Relaxed surfaces of CoBe4Fe2Cu (P4/mmm)

Miller indices refer to the conventional cell with roughly a = 2.5 Å, c = 11.5 Å. A slab's termination, or an adsorbate's site, needn't be the most stable one. Unless it was free, the lattice is the bulk crystal's, which may come from another functional.

A (001) slab (8 Be, 2 Co, 2 Cu and 4 Fe atoms, net moment 0.3 μB), relaxed in r2SCAN with the first 8 atoms held:
16
Lattice="2.5551 0 0 0 2.5551 0 0 0 35.4563" pbc="T T F"
Co 0 0 12.76
Be 1.278 1.278 13.955
Fe 0 0 15.475
Be 1.278 1.278 17.005
Cu 0 0 18.451
Be 1.278 1.278 19.896
Fe 0 0 21.427
Be 1.278 1.278 22.946
Cu 0 0 7.087
Be 1.278 1.278 8.474
Fe 0 0 10.044
Be 1.278 1.278 11.571
Co 0 0 24.144
Be 1.278 1.278 25.332
Fe 0 0 26.831
Be 1.278 1.278 28.154
